Relaxed structures from a DFT study of the Si adatom on Si-terminated I4/mmm Pt2Si(001)

They can include metastable forms and reference structures, such as a clean host or a free molecule. Learned potentials proposed many of the starting structures, and made any amorphous part.

A slab (Pt48Si33), relaxed in r2SCAN with the first 32 atoms held:
81
Lattice="7.8876 -7.8876 0 7.8876 7.8876 0 0 0 24" pbc="T T F"
Si 5.916 -5.916 6.5
Si 1.972 -1.972 6.5
Si 5.916 -1.972 6.5
Si 9.86 -1.972 6.5
Si 1.972 1.972 6.5
Si 5.916 1.972 6.5
Si 9.86 1.972 6.5
Si 5.916 5.916 6.5
Pt 7.888 -5.916 7.99
Pt 5.916 -3.944 7.99
Pt 9.86 -3.944 7.99
Pt 3.944 -1.972 7.99
Pt 7.888 -1.972 7.99
Pt 11.831 -1.972 7.99
Pt 1.972 0 7.99
Pt 5.916 0 7.99
Pt 9.86 0 7.99
Pt 13.803 0 7.99
Pt 3.944 1.972 7.99
Pt 7.888 1.972 7.99
Pt 11.831 1.972 7.99
Pt 5.916 3.944 7.99
Pt 9.86 3.944 7.99
Pt 7.888 5.916 7.99
Si 3.944 -3.944 9.48
Si 7.888 -3.944 9.48
Si 0 0 9.48
Si 3.944 0 9.48
Si 7.888 0 9.48
Si 11.831 0 9.48
Si 3.944 3.944 9.48
Si 7.888 3.944 9.48
Pt 7.887 -5.916 11.005
Pt 5.913 -3.935 10.987
Pt 9.864 -3.938 10.993
Pt 3.946 -1.972 10.989
Pt 7.889 -1.972 11.007
Pt 11.833 -1.972 10.989
Pt 1.976 -0.006 10.993
Pt 5.918 0.002 10.986
Pt 9.862 0.002 10.988
Pt 13.8 -0.009 10.987
Pt 3.961 1.972 10.972
Pt 7.895 1.972 10.987
Pt 11.825 1.972 10.976
Pt 5.918 3.942 10.985
Pt 9.862 3.942 10.988
Pt 7.889 5.916 11.007
Si 2.002 1.971 12.446
Si 5.925 -1.963 12.485
Si 9.852 -1.962 12.488
Si 5.944 1.972 12.477
Si 9.856 1.972 12.489
Si 13.778 1.972 12.46
Si 5.924 5.906 12.485
Si 9.853 5.906 12.488
Pt 7.91 -5.917 13.923
Pt 3.965 1.971 13.948
Pt 5.915 -3.95 13.973
Pt 9.859 -3.948 13.972
Pt 3.943 -1.967 13.977
Pt 7.889 -1.993 14.035
Pt 11.83 -1.977 13.977
Pt 1.971 0.004 13.974
Pt 5.924 0 13.989
Pt 9.858 -0.003 13.998
Pt 13.802 0.005 13.973
Pt 7.893 1.972 14.009
Pt 11.827 1.972 13.985
Pt 5.923 3.944 13.989
Pt 9.859 3.946 13.998
Pt 7.889 5.937 14.034
Si 7.835 -3.961 15.419
Si 11.819 -3.955 15.36
Si 3.96 -3.937 15.371
Si 3.931 0.01 15.361
Si 7.885 -0.011 15.394
Si 11.848 -0.007 15.371
Si 15.719 0.015 15.42
Si 7.885 3.955 15.394
Si 8.796 -5.919 16.407
